Relaxed structures from a DFT study of Te on Si's site at the Frank partial of interstitial type in Si (Fd-3m)

They can include metastable forms and reference structures, such as a clean host or a free molecule. Learned potentials proposed many of the starting structures, and made any amorphous part.

The defect in the dipole's cell (Si623Te), relaxed in r2SCAN:
624
Lattice="20.0514 -20.3168 -0.0005 20.2121 20.3168 -0.0013 0 0 15.3992" pbc="T T T"
Si 25.354 -12.392 0.02
Si 18.639 -9.745 0.018
Si 14.103 -9.142 0.003
Si 20.89 -9.006 0.039
Si 14.133 -6.752 0.041
Si 25.566 6.77 0.039
Si 18.809 9.019 0.039
Si 25.599 9.163 0.001
Si 21.06 9.764 0.017
Si 14.343 12.398 0.022
Si 25.368 -10.049 0.058
Si 27.654 -9.522 0.103
Si 27.648 -7.141 0.119
Si 20.914 -6.656 0.079
Si 29.913 -6.564 0.131
Si 23.194 -5.974 0.1
Si 16.364 -5.885 0.067
Si 23.233 -3.6 0.139
Si 16.382 -3.507 0.118
Si 11.806 -2.8 0.119
Si 18.657 -2.733 0.128
Si 21.033 2.746 0.127
Si 27.872 2.81 0.113
Si 23.308 3.522 0.116
Si 16.453 3.608 0.139
Si 23.333 5.901 0.065
Si 16.499 5.983 0.099
Si 9.776 6.563 0.132
Si 18.779 6.668 0.078
Si 12.041 7.144 0.119
Si 12.039 9.526 0.103
Si 14.325 10.054 0.058
Si 29.922 -4.167 0.178
Si 25.518 -2.895 0.167
Si 18.708 -0.363 0.192
Si 20.98 0.375 0.191
Si 14.167 2.901 0.168
Si 9.758 4.167 0.177
Si 25.501 -0.477 0.279
Si 14.178 0.482 0.28
Si 11.92 -0.289 0.424
Si 27.754 0.302 0.427
Si 8.306 -1.34 1.472
Si 31.364 1.369 1.478
Si 6.018 -1.138 1.597
Si 33.736 -1.13 1.667
Si 5.958 1.123 1.655
Si 33.637 1.128 1.67
Si 3.848 1.956 1.739
Si 22.096 18.343 1.731
Si 19.77 -19.148 1.758
Si 17.554 -15.977 1.84
Si 6.405 -4.776 1.839
Si 8.519 -3.636 1.839
Si 35.847 -1.956 1.75
Si 37.842 1.996 1.761
Si 31.157 3.667 1.837
Si 22.146 16 1.835
Si 19.948 19.156 1.752
Si 24.116 -16.061 1.869
Si 19.753 -15.193 1.856
Si 26.439 -13.251 1.945
Si 13.053 -13.179 1.87
Si 19.745 -12.862 1.899
Si 15.242 -12.212 1.89
Si 21.983 -12.14 1.92
Si 15.257 -9.853 1.925
Si 10.804 -9.563 1.886
Si 17.488 -9.008 1.947
Si 10.872 -7.19 1.884
Si 33.332 -4.74 1.907
Si 35.629 -4.257 1.872
Si 6.361 4.74 1.898
Si 33.269 4.81 1.854
Si 28.824 7.209 1.883
Si 22.21 9.024 1.945
Si 28.9 9.582 1.886
Si 24.442 9.875 1.922
Si 17.717 12.152 1.92
Si 24.454 12.235 1.885
Si 19.954 12.877 1.897
Si 26.638 13.213 1.864
Si 13.253 13.251 1.947
Si 19.951 15.208 1.856
Si 28.738 -10.441 2.031
Si 22.003 -9.805 1.961
Si 24.28 -9.183 1.986
Si 30.999 -7.495 2.042
Si 24.3 -6.82 2.021
Si 17.511 -6.646 1.988
Si 26.582 -6.205 2.047
Si 12.979 -6.011 1.969
Si 19.773 -5.879 2.007
Si 12.975 -3.58 2.034
Si 19.806 -3.517 2.049
Si 15.23 -2.723 2.05
Si 24.458 2.734 2.048
Si 19.883 3.529 2.048
Si 26.711 3.594 2.032
Si 19.922 5.892 2.006
Si 26.721 6.027 1.966
Si 13.109 6.211 2.047
Si 22.185 6.662 1.986
Si 15.391 6.828 2.021
Si 8.692 7.497 2.042
Si 15.416 9.191 1.986
Si 17.693 9.816 1.96
Si 10.954 10.443 2.031
Si 26.614 -3.799 2.082
Si 28.893 -3.154 2.138
Si 22.092 -2.792 2.067
Si 22.116 -0.417 2.123
Si 17.57 0.428 2.124
Si 17.596 2.803 2.067
Si 10.792 3.159 2.136
Si 13.071 3.805 2.083
Si 15.307 -0.33 2.178
Si 24.378 0.343 2.178
Si 28.799 -0.716 2.422
Si 10.881 0.722 2.424
Si 8.832 -0.069 3.334
Si 30.848 0.079 3.336
Si 5.044 -1.934 3.545
Si 32.519 -1.591 3.58
Si 2.889 -1.163 3.647
Si 7.158 1.595 3.575
Si 34.655 1.956 3.577
Si 20.772 -18.339 3.688
Si 36.849 -1.143 3.669
Si 2.855 1.151 3.666
Si 36.805 1.17 3.651
Si 18.934 18.35 3.68
Si 20.828 -15.996 3.776
Si 23.046 -15.26 3.797
Si 16.45 -15.214 3.769
Si 16.412 -12.89 3.809
Si 23.073 -12.946 3.842
Si 18.629 -12.091 3.827
Si 11.948 -10.215 3.816
Si 9.721 -6.539 3.799
Si 5.2 -4.224 3.755
Si 9.744 -4.151 3.787
Si 32.241 -3.878 3.823
Si 7.445 3.881 3.819
Si 29.933 4.173 3.79
Si 34.489 4.247 3.757
Si 29.974 6.559 3.798
Si 32.094 7.741 3.799
Si 27.753 10.239 3.813
Si 21.069 12.105 3.826
Si 27.808 12.603 3.794
Si 23.284 12.909 3.807
Si 16.623 12.953 3.842
Si 23.244 15.233 3.765
Si 16.653 15.267 3.8
Si 18.87 16.007 3.774
Si 25.354 -12.392 3.87
Si 25.368 -10.049 3.908
Si 18.636 -9.75 3.868
Si 14.101 -9.143 3.853
Si 20.888 -9.008 3.889
Si 14.132 -6.753 3.892
Si 20.913 -6.657 3.928
Si 23.193 -5.974 3.949
Si 16.364 -5.886 3.917
Si 23.333 5.902 3.915
Si 16.499 5.983 3.949
Si 18.779 6.668 3.928
Si 25.566 6.771 3.888
Si 18.809 9.019 3.888
Si 25.598 9.164 3.85
Si 21.06 9.764 3.867
Si 14.325 10.054 3.909
Si 14.342 12.397 3.872
Si 27.654 -9.522 3.952
Si 27.649 -7.141 3.968
Si 29.914 -6.561 3.981
Si 29.928 -4.165 4.026
Si 23.235 -3.599 3.989
Si 16.381 -3.508 3.967
Si 25.52 -2.893 4.017
Si 11.806 -2.802 3.969
Si 18.657 -2.733 3.977
Si 18.707 -0.363 4.041
Si 20.98 0.376 4.04
Si 21.034 2.747 3.977
Si 27.88 2.814 3.967
Si 14.167 2.901 4.017
Si 23.309 3.523 3.966
Si 16.453 3.608 3.989
Si 9.758 4.167 4.027
Si 9.776 6.563 3.982
Si 12.041 7.144 3.969
Si 12.039 9.525 3.953
Si 25.506 -0.475 4.128
Si 14.177 0.482 4.13
Si 11.919 -0.289 4.274
Si 27.762 0.303 4.27
Si 8.307 -1.341 5.322
Si 31.374 1.36 5.323
Si 6.019 -1.139 5.448
Si 33.732 -1.114 5.504
Si 5.961 1.123 5.506
Si 33.658 1.147 5.458
Si 19.748 -19.147 5.601
Si 35.84 -1.948 5.588
Si 3.853 1.956 5.591
Si 37.814 1.986 5.583
Si 22.095 18.343 5.581
Si 19.948 19.157 5.599
Si 24.117 -16.06 5.719
Si 17.55 -15.987 5.685
Si 19.747 -15.197 5.704
Si 13.056 -13.189 5.717
Si 19.742 -12.865 5.747
Si 15.241 -12.215 5.737
Si 10.801 -9.56 5.741
Si 10.869 -7.187 5.736
Si 6.405 -4.776 5.689
Si 33.332 -4.734 5.749
Si 35.628 -4.249 5.719
Si 8.52 -3.638 5.69
Si 31.164 3.657 5.689
Si 6.362 4.74 5.747
Si 33.277 4.799 5.686
Si 28.825 7.21 5.734
Si 28.897 9.584 5.739
Si 24.454 12.235 5.736
Si 19.954 12.877 5.746
Si 26.638 13.213 5.715
Si 19.95 15.209 5.703
Si 22.145 16 5.684
Si 26.44 -13.251 5.794
Si 21.98 -12.142 5.769
Si 15.257 -9.856 5.775
Si 22.002 -9.807 5.81
Si 24.279 -9.184 5.835
Si 17.488 -9.009 5.796
Si 17.511 -6.647 5.837
Si 12.978 -6.012 5.821
Si 26.718 6.029 5.818
Si 22.185 6.662 5.837
Si 22.211 9.025 5.795
Si 15.416 9.191 5.835
Si 17.693 9.816 5.81
Si 24.442 9.875 5.774
Si 17.717 12.151 5.769
Si 13.252 13.256 5.795
Si 28.738 -10.44 5.88
Si 31 -7.495 5.889
Si 24.3 -6.821 5.87
Si 26.582 -6.206 5.896
Si 19.773 -5.88 5.856
Si 26.615 -3.799 5.931
Si 12.974 -3.581 5.884
Si 19.806 -3.517 5.898
Si 22.092 -2.791 5.916
Si 15.229 -2.724 5.899
Si 24.46 2.737 5.898
Si 17.596 2.803 5.917
Si 19.883 3.529 5.898
Si 26.712 3.597 5.882
Si 13.071 3.805 5.933
Si 19.922 5.893 5.856
Si 13.109 6.211 5.897
Si 15.391 6.828 5.871
Si 8.693 7.497 5.891
Si 10.954 10.443 5.881
Si 28.893 -3.154 5.984
Si 22.116 -0.416 5.972
Si 15.306 -0.331 6.027
Si 24.378 0.344 6.024
Si 17.57 0.428 5.974
Si 10.792 3.159 5.986
Si 28.8 -0.716 6.267
Si 10.881 0.722 6.274
Si 8.833 -0.07 7.185
Si 30.846 0.079 7.18
Si 5.044 -1.934 7.395
Si 32.52 -1.588 7.419
Si 7.16 1.595 7.426
Si 34.653 1.957 7.384
Si 20.767 -18.34 7.525
Si 2.889 -1.163 7.496
Si 36.848 -1.142 7.507
Si 2.852 1.151 7.512
Si 36.802 1.171 7.494
Si 18.934 18.351 7.527
Si 20.828 -15.997 7.622
Si 23.046 -15.26 7.646
Si 16.45 -15.214 7.613
Si 5.2 -4.224 7.605
Si 9.744 -4.151 7.639
Si 29.934 4.173 7.634
Si 34.489 4.247 7.598
Si 32.094 7.74 7.642
Si 27.808 12.604 7.645
Si 23.243 15.233 7.615
Si 16.653 15.267 7.643
Si 18.87 16.007 7.623
Si 16.411 -12.89 7.657
Si 23.072 -12.947 7.69
Si 25.354 -12.393 7.719
Si 18.629 -12.091 7.675
Si 11.948 -10.215 7.667
Si 18.636 -9.75 7.717
Si 14.101 -9.144 7.703
Si 20.887 -9.008 7.738
Si 14.132 -6.753 7.743
Si 9.721 -6.538 7.654
Si 32.242 -3.876 7.669
Si 7.445 3.881 7.669
Si 29.975 6.561 7.651
Si 25.566 6.771 7.741
Si 18.809 9.019 7.738
Si 25.598 9.164 7.703
Si 21.06 9.764 7.717
Si 27.753 10.24 7.666
Si 21.068 12.106 7.675
Si 14.342 12.398 7.718
Si 23.284 12.91 7.657
Si 16.623 12.954 7.69
Si 25.368 -10.05 7.757
Si 27.654 -9.522 7.801
Si 27.649 -7.141 7.817
Si 20.913 -6.658 7.778
Si 29.914 -6.562 7.829
Si 23.193 -5.975 7.798
Si 16.363 -5.886 7.766
Si 23.233 -3.6 7.838
Si 16.381 -3.508 7.817
Si 11.806 -2.802 7.82
Si 18.657 -2.733 7.827
Si 21.033 2.747 7.827
Si 27.879 2.814 7.816
Si 23.309 3.522 7.816
Si 16.453 3.608 7.839
Si 23.333 5.902 7.766
Si 16.499 5.983 7.799
Si 9.776 6.563 7.831
Si 18.779 6.669 7.778
Si 12.041 7.144 7.819
Si 12.04 9.525 7.801
Si 14.325 10.055 7.758
Si 29.929 -4.166 7.871
Si 25.519 -2.894 7.864
Si 18.707 -0.363 7.891
Si 20.979 0.376 7.889
Si 14.167 2.901 7.867
Si 9.758 4.167 7.877
Si 25.502 -0.476 7.976
Si 14.178 0.482 7.98
Si 11.919 -0.289 8.124
Si 27.754 0.3 8.112
Si 8.306 -1.34 9.173
Si 31.357 1.369 9.168
Si 6.019 -1.138 9.297
Si 33.739 -1.123 9.342
Si 33.64 1.134 9.254
Si 19.761 -19.147 9.447
Si 35.847 -1.955 9.427
Si 5.958 1.123 9.355
Si 3.849 1.956 9.438
Si 37.83 1.995 9.413
Si 22.095 18.344 9.431
Si 19.947 19.157 9.446
Si 17.554 -15.979 9.529
Si 6.405 -4.776 9.539
Si 8.52 -3.636 9.541
Si 31.158 3.666 9.541
Si 33.27 4.809 9.521
Si 22.145 16.001 9.534
Si 24.116 -16.061 9.568
Si 19.753 -15.195 9.552
Si 26.439 -13.251 9.644
Si 13.054 -13.18 9.564
Si 19.744 -12.863 9.595
Si 15.242 -12.212 9.584
Si 21.982 -12.141 9.618
Si 15.257 -9.854 9.624
Si 10.804 -9.562 9.594
Si 17.488 -9.008 9.645
Si 10.873 -7.189 9.589
Si 33.334 -4.739 9.591
Si 35.63 -4.255 9.566
Si 6.361 4.74 9.597
Si 28.822 7.213 9.584
Si 22.21 9.024 9.645
Si 28.9 9.584 9.59
Si 24.442 9.875 9.625
Si 17.717 12.152 9.618
Si 24.454 12.235 9.586
Si 19.954 12.877 9.596
Si 26.638 13.213 9.566
Si 13.252 13.252 9.643
Si 19.95 15.209 9.551
Si 28.738 -10.44 9.73
Si 22.002 -9.806 9.66
Si 24.279 -9.185 9.684
Si 30.999 -7.495 9.738
Si 24.299 -6.822 9.72
Si 17.511 -6.647 9.687
Si 26.58 -6.209 9.745
Si 12.979 -6.01 9.672
Si 19.773 -5.88 9.706
Si 12.976 -3.58 9.735
Si 19.806 -3.517 9.748
Si 15.23 -2.723 9.75
Si 24.458 2.733 9.748
Si 19.883 3.529 9.748
Si 26.71 3.595 9.731
Si 19.922 5.892 9.706
Si 26.721 6.027 9.67
Si 13.11 6.211 9.747
Si 22.185 6.662 9.687
Si 15.391 6.828 9.721
Si 8.692 7.497 9.741
Si 15.416 9.191 9.684
Si 17.693 9.816 9.661
Si 10.954 10.442 9.73
Si 26.61 -3.803 9.78
Si 28.889 -3.164 9.83
Si 22.091 -2.792 9.766
Si 22.113 -0.418 9.822
Si 17.571 0.428 9.824
Si 17.596 2.803 9.767
Si 10.793 3.159 9.836
Si 13.071 3.805 9.783
Si 15.307 -0.33 9.877
Si 24.374 0.342 9.873
Si 28.774 -0.73 10.109
Si 10.881 0.723 10.124
Si 8.832 -0.068 11.034
Si 30.825 0.056 11.003
Si 34.767 2.04 11.056
Si 5.044 -1.933 11.244
Si 32.501 -1.602 11.236
Si 2.889 -1.162 11.346
Si 36.847 -1.151 11.346
Si 36.859 1.161 11.34
Si 7.158 1.596 11.275
Si 20.767 -18.338 11.377
Si 2.852 1.152 11.362
Si 34.494 4.296 11.437
Si 18.938 18.349 11.379
Si 20.828 -15.995 11.473
Si 23.046 -15.26 11.496
Si 16.467 -15.198 11.461
Si 16.416 -12.877 11.506
Si 23.073 -12.946 11.54
Si 18.635 -12.087 11.525
Si 11.954 -10.217 11.521
Si 9.721 -6.536 11.502
Si 5.2 -4.223 11.455
Si 9.746 -4.149 11.488
Si 32.239 -3.895 11.515
Si 7.445 3.882 11.519
Si 29.914 4.19 11.473
Si 29.975 6.57 11.5
Si 32.097 7.737 11.496
Si 27.752 10.24 11.516
Si 21.069 12.105 11.524
Si 27.81 12.604 11.495
Si 23.284 12.91 11.507
Si 16.623 12.953 11.541
Si 23.243 15.233 11.464
Si 16.654 15.268 11.493
Si 18.872 16.005 11.473
Si 25.354 -12.392 11.569
Si 25.368 -10.049 11.607
Si 18.638 -9.746 11.567
Si 14.103 -9.141 11.553
Si 20.889 -9.007 11.588
Si 14.134 -6.751 11.593
Si 20.913 -6.657 11.628
Si 23.192 -5.975 11.648
Si 16.365 -5.885 11.616
Si 23.333 5.9 11.615
Si 16.499 5.983 11.649
Si 18.779 6.668 11.628
Si 25.565 6.77 11.59
Si 18.809 9.019 11.588
Si 25.6 9.163 11.552
Si 21.06 9.764 11.567
Si 14.325 10.053 11.608
Si 14.343 12.397 11.567
Si 27.654 -9.522 11.651
Si 27.648 -7.141 11.667
Si 29.914 -6.565 11.678
Si 29.923 -4.168 11.723
Si 23.232 -3.602 11.688
Si 16.382 -3.507 11.667
Si 25.516 -2.897 11.715
Si 11.806 -2.8 11.669
Si 18.657 -2.733 11.677
Si 18.708 -0.363 11.741
Si 20.98 0.376 11.74
Si 21.033 2.746 11.676
Si 27.875 2.811 11.669
Si 14.167 2.901 11.717
Si 23.308 3.521 11.665
Si 16.453 3.608 11.689
Si 9.758 4.167 11.726
Si 9.776 6.563 11.681
Si 12.041 7.144 11.669
Si 12.04 9.526 11.651
Si 25.494 -0.481 11.826
Si 14.178 0.483 11.83
Si 11.92 -0.288 11.974
Si 27.748 0.301 11.963
Si 8.306 -1.34 13.022
Si 31.124 1.339 13.021
Si 6.019 -1.138 13.147
Si 33.693 -1.313 13.2
Si 5.958 1.124 13.205
Te 33.694 1.192 13.181
Si 19.758 -19.145 13.298
Si 35.875 -1.952 13.287
Si 3.849 1.956 13.288
Si 37.828 2.008 13.278
Si 22.096 18.345 13.28
Si 19.947 19.159 13.298
Si 24.116 -16.06 13.418
Si 17.552 -15.969 13.385
Si 19.755 -15.192 13.403
Si 13.06 -13.195 13.417
Si 19.745 -12.86 13.447
Si 15.245 -12.215 13.437
Si 10.801 -9.558 13.44
Si 10.873 -7.187 13.436
Si 6.405 -4.776 13.389
Si 33.333 -4.741 13.449
Si 35.633 -4.258 13.42
Si 8.52 -3.636 13.39
Si 31.128 3.674 13.381
Si 6.362 4.74 13.447
Si 33.271 4.778 13.383
Si 28.82 7.215 13.433
Si 28.901 9.585 13.439
Si 24.454 12.235 13.435
Si 19.954 12.876 13.446
Si 26.638 13.214 13.415
Si 19.951 15.208 13.402
Si 22.145 16.001 13.384
Si 26.439 -13.251 13.494
Si 21.983 -12.14 13.468
Si 15.257 -9.854 13.474
Si 22.003 -9.805 13.51
Si 24.28 -9.183 13.534
Si 17.489 -9.008 13.496
Si 17.511 -6.646 13.537
Si 12.979 -6.008 13.52
Si 26.719 6.025 13.517
Si 22.185 6.661 13.536
Si 22.211 9.024 13.495
Si 15.416 9.191 13.535
Si 17.693 9.815 13.51
Si 24.442 9.875 13.473
Si 17.718 12.151 13.468
Si 13.254 13.248 13.493
Si 28.738 -10.44 13.58
Si 30.999 -7.495 13.59
Si 24.3 -6.821 13.57
Si 26.582 -6.207 13.596
Si 19.773 -5.88 13.556
Si 26.611 -3.801 13.631
Si 12.977 -3.579 13.584
Si 19.806 -3.517 13.598
Si 22.091 -2.792 13.616
Si 15.23 -2.722 13.599
Si 24.457 2.734 13.597
Si 17.597 2.803 13.617
Si 19.883 3.529 13.598
Si 26.705 3.594 13.581
Si 13.071 3.805 13.632
Si 19.922 5.892 13.556
Si 13.109 6.211 13.597
Si 15.391 6.828 13.571
Si 8.693 7.498 13.591
Si 10.955 10.442 13.58
Si 28.891 -3.162 13.683
Si 22.115 -0.418 13.672
Si 15.308 -0.33 13.727
Si 24.376 0.341 13.726
Si 17.571 0.428 13.674
Si 10.793 3.159 13.686
Si 28.775 -0.724 13.967
Si 10.881 0.723 13.974
Si 8.832 -0.068 14.884
Si 30.824 0.055 14.917
Si 5.044 -1.933 15.094
Si 7.158 1.596 15.125
Si 20.766 -18.337 15.23
Si 32.5 -1.607 15.157
Si 2.889 -1.162 15.196
Si 36.849 -1.157 15.228
Si 2.851 1.152 15.212
Si 36.894 1.153 15.207
Si 18.941 18.346 15.227
Si 20.827 -15.994 15.325
Si 23.046 -15.26 15.346
Si 16.468 -15.193 15.319
Si 5.2 -4.223 15.304
Si 9.746 -4.15 15.337
Si 29.917 4.178 15.342
Si 34.493 4.308 15.317
Si 29.976 6.564 15.345
Si 32.096 7.735 15.343
Si 27.81 12.603 15.343
Si 23.243 15.233 15.314
Si 18.874 16.003 15.324
Si 16.418 -12.873 15.36
Si 23.073 -12.946 15.391
Si 18.637 -12.084 15.377
Si 11.953 -10.218 15.36
Si 9.721 -6.537 15.35
Si 32.239 -3.902 15.376
Si 34.805 2.037 15.352
Si 7.445 3.882 15.368
Si 27.752 10.24 15.363
Si 21.069 12.105 15.375
Si 23.284 12.91 15.356
Si 16.624 12.952 15.39
Si 16.656 15.267 15.351
